Relaxed structures: P21/c Pd7Se2(001) on C2/m CuAl(10-1)

4 cells of Pd7Se2(001) on 3 of CuAl(10-1), with [010] along [111]; the film is strained by +3.1% and −3.0% in the plane and +0.4% along its normal. The learned potential PET-MAD placed the film on the substrate, for up to three pairs of terminations. DFT then relaxed up to 6 Å on each side of the interface, with the rest of the substrate held and the rest of the film rigid, and the same atoms of each slab alone.

The interface (60 Al, 60 Cu, 84 Pd and 24 Se atoms), relaxed in r2SCAN+rVV10:
228
Lattice="4.0622 9.7954 0 -12.1865 0 0 0 0 40.32" pbc="T T F"
Cu -6.094 6.043 6.507
Cu -2.032 6.043 6.507
Cu 2.03 6.043 6.507
Al -6.094 8.544 7.018
Al -2.032 8.544 7.018
Al 2.03 8.544 7.018
Al -8.125 4.831 7.2
Al -4.063 4.831 7.2
Al -0.001 4.831 7.2
Cu -8.124 7.257 7.312
Cu -4.062 7.257 7.312
Cu 0 7.257 7.312
Cu -8.125 9.779 7.56
Cu -4.063 9.779 7.56
Cu 0 9.779 7.56
Cu -8.124 2.511 7.795
Cu -4.062 2.511 7.795
Cu 0 2.511 7.795
Al -10.155 1.268 8.161
Al -6.093 1.268 8.161
Al -2.03 1.268 8.161
Cu -10.156 3.859 8.382
Cu -6.094 3.859 8.382
Cu -2.032 3.859 8.382
Al -6.094 6.321 8.861
Al -2.032 6.321 8.861
Al 2.03 6.321 8.861
Al -8.126 8.22 9.523
Al -4.064 8.22 9.523
Al -0.001 8.22 9.523
Cu -8.125 1.043 9.806
Cu -4.063 1.043 9.806
Cu -0.001 1.043 9.806
Al -8.124 3.772 9.977
Al -4.062 3.772 9.977
Al 0 3.772 9.977
Cu -10.156 2.398 10.653
Cu -6.094 2.398 10.653
Cu -2.032 2.398 10.653
Al -10.155 0.008 10.777
Al -6.092 0.008 10.777
Al -2.03 0.008 10.777
Cu -10.157 4.889 10.862
Cu -6.095 4.889 10.862
Cu -2.033 4.889 10.862
Cu -6.093 7.441 11.029
Cu -2.031 7.441 11.029
Cu 2.031 7.441 11.029
Al -8.124 6.117 11.618
Al -4.062 6.117 11.618
Al 0 6.117 11.618
Cu -8.124 8.748 11.929
Cu -4.062 8.748 11.929
Cu 0 8.748 11.929
Al -8.124 1.545 12.14
Al -4.062 1.545 12.14
Al 0 1.545 12.14
Al -10.155 3.388 12.902
Al -6.093 3.388 12.902
Al -2.031 3.388 12.902
Cu -6.093 5.981 13.113
Cu -2.031 5.981 13.113
Cu 2.031 5.981 13.113
Al -6.093 8.611 13.424
Al -2.031 8.611 13.424
Al 2.031 8.611 13.424
Cu -8.115 7.287 14.05
Cu -4.066 7.289 14.065
Cu -0.001 7.31 14.078
Cu -8.126 0.03 14.187
Cu -4.047 0.033 14.248
Cu -0.02 0.032 14.214
Al -8.116 4.921 14.243
Al -4.067 4.918 14.244
Al -0.016 4.921 14.232
Cu -8.129 2.55 14.348
Cu -4.048 2.54 14.354
Cu -0.019 2.531 14.356
Al -10.184 1.23 15.035
Al -6.084 1.232 15.039
Al -2.029 1.207 15.17
Cu -2.057 3.837 15.332
Cu -10.153 3.882 15.294
Cu -6.09 3.865 15.336
Al -2.002 6.458 15.516
Al 1.999 6.461 15.514
Al -6.08 6.456 15.558
Al -8.129 8.308 16.23
Al -4.04 8.285 16.261
Al 0.043 8.364 16.352
Cu -8.127 1.069 16.459
Cu -0.032 1.038 16.62
Cu -4.059 1.143 16.581
Al -0.03 3.649 16.737
Al -8.141 3.743 16.9
Al -4.048 3.701 16.898
Cu -10.163 2.439 17.428
Cu -6.153 2.441 17.509
Cu -2.025 4.988 17.543
Al -10.142 0.008 17.569
Al -6.076 0.057 17.611
Cu -6.092 4.939 17.584
Cu 2.016 4.972 17.576
Cu -1.955 7.484 17.649
Cu 2.07 7.581 17.554
Cu -2.04 2.344 17.712
Cu -6.083 7.4 17.795
Al -3.973 6.295 18.435
Al -8.112 6.101 18.629
Cu -8.04 8.762 18.578
Cu -4.006 8.84 18.596
Al 0.261 6.3 18.707
Al -2.049 0.03 18.784
Al -8.271 1.52 18.889
Cu -0.182 8.716 18.89
Al -4.168 1.636 19.05
Al 0.215 1.522 19.146
Pd -0.28 3.946 19.174
Al -2.941 4.088 19.74
Al -9.986 3.62 19.755
Pd -6.209 0.581 20.05
Al -6.517 3.132 20.012
Pd -1.888 6.347 19.963
Pd 2.314 7.403 19.988
Pd -10.034 0.163 20.072
Pd -5.447 5.253 20.052
Pd -7.002 7.45 20.473
Pd -4.174 7.656 20.741
Pd -8.345 5.029 20.816
Pd 3.535 9.735 20.945
Pd -3.386 0.138 21.02
Pd -4.282 2.753 21.237
Pd -8.547 2.239 21.269
Pd 1.048 5.332 21.266
Pd 0.769 2.458 21.425
Se -0.183 7.622 21.465
Pd -1.453 4.209 21.678
Se -1.756 1.821 22.215
Pd -3.9 5.357 22.264
Se -4.635 9.593 22.279
Pd -6.519 3.828 22.415
Se -6.343 6.288 22.563
Pd 2.095 7.869 22.648
Pd -6.569 0.833 22.794
Pd -8.588 5.554 23.522
Pd -10.308 1.115 23.565
Se -8.269 9.258 23.609
Se 1.355 4.473 23.661
Pd -0.899 8.325 23.695
Se -4.941 2.184 23.844
Se -2.916 6.976 23.782
Pd -2.824 3.367 23.889
Pd -2.96 0.357 24.008
Pd -8.19 2.831 24.234
Pd -0.946 5.455 24.152
Pd -6.104 8.145 24.294
Pd -0.602 1.635 24.805
Pd -5.686 4.2 24.941
Pd 1.397 6.639 24.937
Pd -3.624 9.07 24.883
Pd -5.376 0.597 25.65
Pd -10.507 3.065 25.643
Pd -8.476 7.904 25.644
Pd -3.391 5.529 25.662
Se -8.6 1.282 26.032
Se -1.491 3.731 26.032
Se -6.569 6.179 26.032
Se 0.54 8.628 26.032
Pd -10.701 0.097 26.379
Pd -3.592 2.546 26.379
Pd -8.67 4.994 26.379
Pd -1.561 7.443 26.379
Pd -1.769 0.261 26.892
Pd -6.846 2.71 26.892
Pd 0.262 5.159 26.892
Pd -4.815 7.608 26.892
Pd -0.096 2.395 27.704
Pd -5.174 4.844 27.704
Pd 1.935 7.293 27.704
Pd -3.143 9.741 27.704
Pd -4.406 0.044 28.235
Pd -9.484 2.493 28.235
Pd -2.375 4.942 28.235
Pd -7.452 7.39 28.235
Se -12.063 0.039 28.504
Se -4.955 2.488 28.504
Se -10.032 4.937 28.504
Se -2.924 7.386 28.504
Pd -2.397 2.309 29.142
Pd -7.474 4.758 29.142
Pd -0.366 7.206 29.142
Pd -5.443 9.655 29.142
Pd -7.109 1.992 29.688
Pd -0.001 4.441 29.688
Pd -5.078 6.89 29.688
Pd 2.031 9.339 29.688
Pd 0.646 1.691 30.206
Pd -4.431 4.14 30.206
Pd 2.677 6.589 30.206
Pd -2.4 9.038 30.206
Pd -4.485 1.245 30.705
Pd -9.563 3.694 30.705
Pd -2.454 6.143 30.705
Pd -7.532 8.592 30.705
Se -8.898 1.166 31.197
Se -1.789 3.615 31.197
Se -6.867 6.064 31.197
Se 0.242 8.512 31.197
Pd -1.531 1.217 31.982
Pd -6.609 3.666 31.982
Pd 0.5 6.115 31.982
Pd -4.578 8.564 31.982
Pd -6.815 0.88 32.447
Pd 0.294 3.329 32.447
Pd -4.783 5.777 32.447
Pd 2.325 8.226 32.447
Pd -10.79 0.733 32.663
Pd -3.682 3.182 32.663
Pd -8.759 5.631 32.663
Pd -1.65 8.079 32.663
Pd -4.008 0.433 33.199
Pd -9.085 2.882 33.199
Pd -1.977 5.331 33.199
Pd -7.054 7.78 33.199
Se -5.535 2.318 33.872
Se 1.574 4.766 33.872
Se -3.504 7.215 33.872
Se 3.605 9.664 33.872

The strained slab of P21/c Pd7Se2(001) alone (84 Pd and 24 Se atoms), relaxed in r2SCAN+rVV10:
108
Lattice="4.0622 9.7954 0 -12.1865 0 0 0 0 26.88" pbc="T T F"
Pd -6.112 1.453 6.728
Pd 0.995 3.901 6.728
Pd -4.082 6.345 6.728
Pd 3.028 8.795 6.728
Se -8.474 0.872 7.041
Se -1.366 3.32 7.041
Se -6.444 5.77 7.04
Se 0.666 8.22 7.041
Pd -10.985 0.806 7.6
Pd -3.877 3.258 7.6
Pd -8.954 5.705 7.6
Pd -1.844 8.152 7.6
Pd -4.109 0.426 8.214
Pd -9.187 2.874 8.214
Pd -2.077 5.322 8.214
Pd -7.154 7.771 8.214
Pd -1.483 1.243 8.324
Pd -6.562 3.694 8.325
Pd 0.547 6.143 8.325
Pd -4.53 8.59 8.324
Pd -7.022 0.932 9.172
Pd 0.086 3.38 9.172
Pd -4.992 5.83 9.173
Pd 2.117 8.279 9.173
Se -4.964 2.235 9.697
Se -10.043 4.684 9.697
Se -2.933 7.131 9.698
Se -8.01 9.58 9.698
Pd -9.864 0.879 10.126
Pd -2.756 3.327 10.126
Pd -7.834 5.776 10.126
Pd -0.725 8.226 10.126
Pd -2.93 0.547 10.692
Pd -8.007 2.995 10.691
Pd -0.898 5.444 10.691
Pd -5.976 7.893 10.692
Pd -0.512 1.68 11.193
Pd -5.59 4.129 11.193
Pd 1.519 6.578 11.193
Pd -3.558 9.026 11.193
Pd -5.473 0.789 11.717
Pd -10.55 3.237 11.718
Pd -3.441 5.686 11.718
Pd -8.519 8.135 11.718
Se -8.598 1.279 12.316
Se -1.489 3.728 12.316
Se -6.567 6.177 12.316
Se 0.542 8.626 12.316
Pd -10.699 0.094 12.663
Pd -3.59 2.543 12.663
Pd -8.668 4.992 12.663
Pd -1.559 7.441 12.663
Pd -1.767 0.259 13.176
Pd -6.845 2.708 13.176
Pd 0.264 5.157 13.176
Pd -4.813 7.605 13.176
Pd -0.094 2.392 13.988
Pd -5.172 4.841 13.988
Pd 1.937 7.29 13.988
Pd -3.141 9.739 13.988
Pd -4.404 0.041 14.519
Pd -9.482 2.49 14.519
Pd -2.373 4.939 14.519
Pd -7.451 7.388 14.519
Se -12.062 0.037 14.788
Se -4.953 2.486 14.788
Se -10.03 4.934 14.788
Se -2.922 7.383 14.788
Pd -2.395 2.306 15.426
Pd -7.472 4.755 15.426
Pd -0.364 7.204 15.426
Pd -5.441 9.653 15.426
Pd -7.107 1.99 15.972
Pd 0.001 4.439 15.972
Pd -5.076 6.888 15.972
Pd 2.033 9.336 15.972
Pd 0.648 1.689 16.49
Pd -4.429 4.138 16.49
Pd 2.679 6.587 16.49
Pd -2.398 9.035 16.49
Pd -4.483 1.242 16.989
Pd -9.561 3.691 16.989
Pd -2.452 6.14 16.989
Pd -7.53 8.589 16.989
Se -8.896 1.163 17.481
Se -1.787 3.612 17.481
Se -6.865 6.061 17.481
Se 0.244 8.51 17.481
Pd -1.53 1.215 18.266
Pd -6.607 3.664 18.266
Pd 0.502 6.112 18.266
Pd -4.576 8.561 18.266
Pd -6.813 0.877 18.731
Pd 0.296 3.326 18.731
Pd -4.782 5.775 18.731
Pd 2.327 8.224 18.731
Pd -10.789 0.73 18.947
Pd -3.68 3.179 18.947
Pd -8.757 5.628 18.947
Pd -1.649 8.077 18.947
Pd -4.006 0.431 19.483
Pd -9.084 2.88 19.483
Pd -1.975 5.328 19.483
Pd -7.052 7.777 19.483
Se -5.533 2.315 20.156
Se 1.576 4.764 20.156
Se -3.502 7.213 20.156
Se 3.607 9.662 20.156

The interface (60 Al, 60 Cu, 84 Pd and 24 Se atoms), relaxed in r2SCAN+rVV10:
228
Lattice="4.0622 9.7954 0 -12.1865 0 0 0 0 40.32" pbc="T T F"
Al -8.126 8.262 6.573
Al -4.064 8.262 6.573
Al -0.002 8.262 6.573
Cu -8.126 1.041 6.827
Cu -4.063 1.041 6.827
Cu -0.001 1.041 6.827
Al -8.124 3.603 7.333
Al -4.062 3.603 7.333
Al 0 3.603 7.333
Al -6.094 9.745 7.591
Al -2.032 9.745 7.591
Al 2.03 9.745 7.591
Cu -10.156 2.34 7.701
Cu -6.093 2.34 7.701
Cu -2.031 2.34 7.701
Cu -10.156 4.844 7.912
Cu -6.094 4.844 7.912
Cu -2.031 4.844 7.912
Cu -6.094 7.388 7.905
Cu -2.032 7.388 7.905
Cu 2.03 7.388 7.905
Al -8.124 6.134 8.512
Al -4.062 6.134 8.512
Al 0 6.134 8.512
Cu -8.125 8.735 8.984
Cu -4.063 8.735 8.984
Cu -0.001 8.735 8.984
Al -8.124 1.433 9.214
Al -4.062 1.433 9.214
Al 0 1.433 9.214
Al -10.156 3.332 9.912
Al -6.093 3.332 9.912
Al -2.031 3.332 9.912
Cu -6.094 5.993 10.121
Cu -2.032 5.993 10.121
Cu 2.03 5.993 10.121
Al -6.094 8.627 10.413
Al -2.032 8.627 10.413
Al 2.03 8.627 10.413
Cu -8.126 7.27 11.086
Cu -4.063 7.27 11.086
Cu -0.001 7.27 11.086
Al -8.123 4.902 11.155
Al -4.061 4.902 11.155
Al 0.001 4.902 11.155
Cu -4.064 9.794 11.262
Cu -0.002 9.794 11.262
Cu 4.06 9.794 11.262
Cu -8.125 2.54 11.4
Cu -4.063 2.54 11.4
Cu -0.001 2.54 11.4
Al -10.155 1.212 12.01
Al -6.093 1.212 12.01
Al -2.031 1.212 12.01
Cu -10.155 3.843 12.32
Cu -6.093 3.843 12.32
Cu -2.031 3.843 12.32
Al -6.093 6.436 12.531
Al -2.031 6.436 12.531
Al 2.031 6.436 12.531
Al -8.124 8.278 13.293
Al -4.062 8.278 13.293
Al 0 8.278 13.293
Cu -8.124 1.076 13.504
Cu -4.062 1.076 13.504
Cu 0 1.076 13.504
Al -8.124 3.706 13.815
Al -4.062 3.706 13.815
Al 0 3.706 13.815
Cu -10.146 2.39 14.466
Cu -6.107 2.386 14.465
Cu -2.031 2.384 14.476
Al -10.156 0.018 14.628
Al -6.085 0.006 14.643
Cu -6.088 4.921 14.609
Cu -2.022 4.914 14.631
Cu 2.02 4.937 14.614
Al -2.033 0.006 14.668
Cu -6.081 7.431 14.73
Cu -2.003 7.414 14.765
Cu 2.011 7.42 14.771
Al -8.125 6.147 15.447
Al -4.036 6.123 15.466
Al -0.022 6.072 15.584
Cu -8.145 8.735 15.72
Cu -4.035 8.724 15.688
Cu 0.032 8.718 15.749
Al -4.081 1.494 15.883
Al 0.001 1.569 15.925
Al -8.127 1.521 15.957
Al -10.221 3.481 16.63
Al -6.055 3.417 16.693
Al -1.998 3.451 16.704
Cu -6.053 6.016 16.901
Cu -2.055 5.973 17.048
Cu 2.019 5.986 17.002
Al -6.048 8.574 17.111
Al -2.024 8.562 17.18
Al 2.083 8.565 17.381
Cu -12.096 0.089 17.89
Cu -4.008 2.552 17.905
Al -8.044 4.89 17.888
Cu -0.016 7.311 17.914
Cu -8.076 0.035 18.001
Cu -4.014 0.025 18.03
Al -4.125 4.898 18.034
Cu -8.01 7.272 17.974
Cu -4.072 7.358 18.036
Cu -8.039 2.548 18.123
Cu -0.055 2.653 18.068
Al -10.064 1.416 18.555
Al -6.001 1.268 18.681
Al -0.132 5.033 18.656
Cu -10.122 3.987 18.953
Al -1.955 1.038 19.078
Cu -2.164 3.627 19.209
Cu -6.181 3.667 19.302
Al 1.963 6.552 19.498
Pd -6.101 8.899 19.542
Al -5.995 6.369 19.569
Al -2.42 6.297 19.681
Pd -2.016 8.791 19.65
Pd 3.276 8.595 19.968
Pd 0.426 1.326 20.233
Pd -4.065 1.935 20.245
Pd -8.186 5.414 20.236
Pd -4.205 4.7 20.487
Pd -0.268 6.823 20.608
Pd -9.28 2.437 20.774
Pd -6.69 1.46 20.998
Pd -4.206 7.407 21.01
Se -0.848 3.187 21.326
Pd 1.282 4.674 21.307
Se -8.67 0.008 21.62
Pd -1.881 0.976 21.627
Se 1.429 8.359 21.576
Se -7.172 3.769 21.838
Pd -6.988 7.397 21.764
Pd -0.525 9.719 21.947
Pd -2.034 5.15 22.035
Pd -10.78 0.725 22.638
Pd -3.626 3.043 22.715
Pd -5.501 5.22 22.837
Pd -2.016 7.73 22.753
Pd -8.745 5.47 22.895
Pd -7.183 0.4 23.597
Pd -0.352 2.656 23.682
Se -8.007 8.706 23.683
Se -10.398 3.896 23.811
Pd 1.946 7.655 23.787
Pd -5.185 8.303 23.811
Se -4.998 1.435 23.852
Pd -0.044 5.751 23.893
Se -3.542 6.252 23.881
Pd -7.175 3.164 24.231
Pd -2.315 0.711 24.268
Pd -9.528 1.818 24.805
Pd -2.387 4.31 24.821
Pd -7.262 6.702 24.786
Pd -0.477 9.04 24.789
Pd -11.903 0.497 25.532
Pd -4.741 3.042 25.642
Pd -9.819 5.456 25.588
Pd -2.81 7.893 25.601
Se -1.574 2.275 25.993
Se -6.652 4.724 25.993
Se 0.457 7.173 25.993
Se -4.62 9.622 25.993
Pd -6.582 1.012 26.339
Pd 0.527 3.46 26.339
Pd -4.551 5.909 26.339
Pd 2.558 8.358 26.339
Pd -3.327 0.847 26.853
Pd -8.405 3.296 26.853
Pd -1.296 5.744 26.853
Pd -6.374 8.193 26.853
Pd -10.078 1.162 27.664
Pd -2.969 3.611 27.664
Pd -8.046 6.06 27.664
Pd -0.938 8.509 27.664
Pd -0.69 1.064 28.195
Pd -5.768 3.513 28.195
Pd 1.341 5.962 28.195
Pd -3.737 8.411 28.195
Se -5.219 1.069 28.465
Se -10.297 3.518 28.465
Se -3.188 5.967 28.465
Se -8.266 8.415 28.465
Pd -7.777 1.248 29.102
Pd -0.668 3.697 29.102
Pd -5.746 6.146 29.102
Pd 1.363 8.595 29.102
Pd -3.065 1.564 29.648
Pd -8.142 4.013 29.648
Pd -1.033 6.462 29.648
Pd -6.111 8.911 29.648
Pd -10.82 1.866 30.166
Pd -3.711 4.314 30.166
Pd -8.789 6.763 30.166
Pd -1.68 9.212 30.166
Pd -5.689 2.312 30.665
Pd 1.42 4.761 30.665
Pd -3.658 7.21 30.665
Pd 3.451 9.659 30.665
Se -1.276 2.391 31.158
Se -6.354 4.84 31.158
Se 0.755 7.289 31.158
Se -4.322 9.738 31.158
Pd -8.642 2.34 31.943
Pd -1.534 4.788 31.943
Pd -6.611 7.237 31.943
Pd 0.498 9.686 31.943
Pd -10.468 0.228 32.408
Pd -3.359 2.677 32.408
Pd -8.437 5.126 32.408
Pd -1.328 7.575 32.408
Pd -6.492 0.375 32.623
Pd 0.617 2.824 32.623
Pd -4.461 5.273 32.623
Pd 2.648 7.722 32.623
Pd -1.088 0.675 33.16
Pd -6.166 3.124 33.16
Pd 0.943 5.573 33.16
Pd -4.135 8.021 33.16
Se -4.639 1.239 33.832
Se -9.717 3.688 33.832
Se -2.608 6.137 33.832
Se -7.686 8.586 33.832

The interface (60 Al, 60 Cu, 84 Pd and 24 Se atoms), relaxed in r2SCAN+rVV10:
228
Lattice="4.0622 9.7954 0 -12.1865 0 0 0 0 40.96" pbc="T T F"
Al -6.098 6.399 6.737
Al -2.036 6.399 6.737
Al 2.026 6.399 6.737
Al -8.126 8.195 7.222
Al -4.064 8.195 7.222
Al -0.001 8.195 7.222
Cu -8.126 1.003 7.572
Cu -4.063 1.003 7.572
Cu -0.001 1.003 7.572
Al -8.126 3.604 7.984
Al -4.064 3.604 7.984
Al -0.002 3.604 7.984
Al -6.095 9.722 8.319
Al -2.032 9.722 8.319
Al 2.03 9.722 8.319
Cu -10.156 2.321 8.465
Cu -6.094 2.321 8.465
Cu -2.032 2.321 8.465
Cu -10.157 4.835 8.615
Cu -6.095 4.835 8.615
Cu -2.033 4.835 8.615
Cu -6.096 7.428 8.942
Cu -2.034 7.428 8.942
Cu 2.029 7.428 8.942
Al -8.125 6.081 9.358
Al -4.063 6.081 9.358
Al -0.001 6.081 9.358
Cu -8.126 8.745 9.713
Cu -4.064 8.745 9.713
Cu -0.001 8.745 9.713
Al -8.126 1.45 9.952
Al -4.064 1.45 9.952
Al -0.002 1.45 9.952
Al -10.156 3.339 10.667
Al -6.094 3.339 10.667
Al -2.032 3.339 10.667
Cu -6.094 5.925 10.947
Cu -2.031 5.925 10.947
Cu 2.031 5.925 10.947
Al -6.093 8.65 11.21
Al -2.031 8.65 11.21
Al 2.031 8.65 11.21
Cu -8.126 7.272 11.851
Cu -4.063 7.272 11.851
Cu -0.001 7.272 11.851
Cu -8.126 0.006 12.03
Cu -4.064 0.006 12.03
Cu -0.002 0.006 12.03
Al -8.123 4.898 11.993
Al -4.061 4.898 11.993
Al 0.001 4.898 11.993
Cu -8.124 2.539 12.114
Cu -4.062 2.539 12.114
Cu 0 2.539 12.114
Al -10.155 1.212 12.796
Al -6.093 1.212 12.796
Al -2.031 1.212 12.796
Cu -10.155 3.843 13.107
Cu -6.093 3.843 13.107
Cu -2.031 3.843 13.107
Al -6.093 6.436 13.318
Al -2.031 6.436 13.318
Al 2.031 6.436 13.318
Al -8.124 8.278 14.08
Al -4.062 8.278 14.08
Al 0 8.278 14.08
Cu -8.124 1.076 14.291
Cu -4.062 1.076 14.291
Cu 0 1.076 14.291
Al -8.124 3.741 14.635
Al -4.059 3.727 14.63
Al 0.009 3.732 14.638
Cu -10.15 2.397 15.218
Cu -6.105 2.394 15.189
Cu -2.017 2.401 15.259
Al -10.173 0.025 15.403
Al -6.084 0.032 15.378
Al -2.014 0.017 15.431
Cu -6.093 4.934 15.411
Cu -2.025 4.94 15.395
Cu 2.047 4.934 15.438
Cu -6.095 7.423 15.536
Cu -2.04 7.445 15.517
Cu 2.052 7.43 15.563
Al -4.075 6.114 16.294
Al 0.011 6.14 16.277
Al -8.103 6.106 16.389
Cu -8.139 8.733 16.537
Cu -4.06 8.788 16.47
Cu 0.029 8.762 16.486
Al -8.125 1.564 16.724
Al -4.048 1.555 16.69
Al 0.007 1.561 16.73
Al -6.055 3.364 17.379
Al -10.174 3.362 17.451
Al -2.036 3.522 17.467
Cu -2.044 6.064 17.671
Cu -6.057 5.937 17.8
Cu 2.036 5.905 17.761
Al -6.056 8.533 17.865
Al -2.061 8.707 17.871
Al 2.056 8.475 18.141
Cu -4.088 0.088 18.733
Cu -3.98 7.436 18.727
Cu -0.153 7.43 18.658
Cu -12.111 0.096 18.793
Cu -8.112 0.138 18.783
Cu -4.09 2.604 18.793
Cu -7.998 7.304 18.789
Cu -8.19 2.619 18.897
Cu 0.071 2.666 18.877
Al -0.079 5.069 19.046
Al -3.956 5.048 19.062
Al -2.024 1.237 19.154
Cu -6.381 4.086 19.558
Cu -10.057 4.152 19.71
Cu -2 3.568 19.959
Al -6.046 1.66 20.099
Pd 1.873 6.795 20.139
Pd -6.103 9.064 20.174
Al -10.215 1.704 20.313
Pd -2.011 6.234 20.253
Pd -1.911 9.022 20.252
Pd -5.756 6.364 20.419
Al -8.175 5.633 20.597
Pd -3.588 1.118 21.102
Pd -0.581 1.476 21.107
Pd -4.327 3.727 21.073
Pd -8.094 0.618 21.341
Pd -8.201 3.336 21.387
Pd -8.095 7.935 21.558
Se 0.033 5.566 21.746
Pd 0.137 8.079 21.812
Pd 1.228 3.368 22.081
Se -4.705 8.108 22.073
Se 2.174 9.444 22.226
Pd -1.629 3.678 22.474
Se -6.163 4.614 22.487
Pd -3.57 5.997 22.513
Pd -10.675 0.619 22.624
Pd -5.993 1.814 22.584
Pd -9.635 5.741 22.729
Pd -2.387 8.459 22.938
Pd -4.176 3.513 23.708
Pd -2.599 1.257 23.959
Se -4.838 0.059 24.077
Se -9.792 2.386 24.125
Pd -0.381 6.242 24.078
Se -8.166 7.295 24.093
Pd -7.755 3.66 24.151
Pd -5.837 8.346 24.179
Pd -7.892 0.612 24.322
Pd -0.106 2.369 24.36
Se -2.392 4.95 24.491
Pd 1.534 8.143 24.466
Pd -5.693 5.684 24.71
Pd 1.694 4.521 25.185
Pd -3.335 7.048 25.216
Pd 3.831 9.431 25.254
Pd -5.528 1.996 25.361
Pd -10.132 0.93 26.038
Pd -8.161 5.843 26.024
Pd -0.958 8.297 25.984
Pd -3.017 3.234 26.122
Se -1.162 1.611 26.436
Se -6.24 4.06 26.436
Se 0.869 6.509 26.436
Se -4.209 8.958 26.436
Pd -3.263 0.426 26.782
Pd -8.341 2.875 26.782
Pd -1.232 5.324 26.782
Pd -6.31 7.773 26.782
Pd -6.517 0.591 27.296
Pd 0.592 3.04 27.296
Pd -4.486 5.489 27.296
Pd 2.623 7.938 27.296
Pd -11.954 0.276 28.107
Pd -4.845 2.725 28.107
Pd -9.923 5.174 28.107
Pd -2.814 7.622 28.107
Pd -9.154 0.374 28.638
Pd -2.046 2.823 28.638
Pd -7.123 5.271 28.638
Pd -0.014 7.72 28.638
Se -4.625 0.369 28.908
Se -9.703 2.818 28.908
Se -2.594 5.267 28.908
Se -7.672 7.716 28.908
Pd -2.067 0.19 29.545
Pd -7.145 2.639 29.545
Pd -0.036 5.087 29.545
Pd -5.114 7.536 29.545
Pd 0.329 2.322 30.091
Pd -4.749 4.771 30.091
Pd 2.36 7.22 30.091
Pd -2.718 9.669 30.091
Pd -4.102 2.021 30.609
Pd -9.18 4.47 30.609
Pd -2.071 6.919 30.609
Pd -7.149 9.368 30.609
Pd -9.234 1.575 31.108
Pd -2.125 4.024 31.108
Pd -7.202 6.473 31.108
Pd -0.094 8.921 31.108
Se -1.46 1.496 31.6
Se -6.538 3.945 31.6
Se 0.571 6.393 31.6
Se -4.507 8.842 31.6
Pd -6.28 1.547 32.386
Pd 0.829 3.996 32.386
Pd -4.249 6.445 32.386
Pd 2.86 8.894 32.386
Pd -11.563 1.21 32.85
Pd -4.454 3.659 32.85
Pd -9.532 6.107 32.85
Pd -2.423 8.556 32.85
Pd -3.352 1.063 33.066
Pd -8.43 3.512 33.066
Pd -1.321 5.96 33.066
Pd -6.399 8.409 33.066
Pd -8.756 0.763 33.602
Pd -1.647 3.212 33.602
Pd -6.725 5.661 33.602
Pd 0.384 8.11 33.602
Se -5.206 0.199 34.275
Se -10.283 2.647 34.275
Se -3.175 5.096 34.275
Se -8.252 7.545 34.275
